Relaxed surfaces of SrS (Fm-3m)

Miller indices refer to the conventional cell with roughly a = 6.0 Å. A slab's termination, or an adsorbate's site, needn't be the most stable one. Unless it was free, the lattice is the bulk crystal's, which may come from another functional.

A (100) slab (5 S and 5 Sr atoms), relaxed in r2SCAN+rVV10:
10
Lattice="4.2549 0 0 0 4.2549 0 0 0 27.4347" pbc="T T F"
S 2.127 2.127 7.7
Sr 0 0 7.756
S 0 0 10.71
Sr 2.127 2.127 10.7
Sr 0 0 13.717
S 2.127 2.127 13.717
S 0 0 16.724
Sr 2.127 2.127 16.735
Sr 0 0 19.678
S 2.127 2.127 19.735
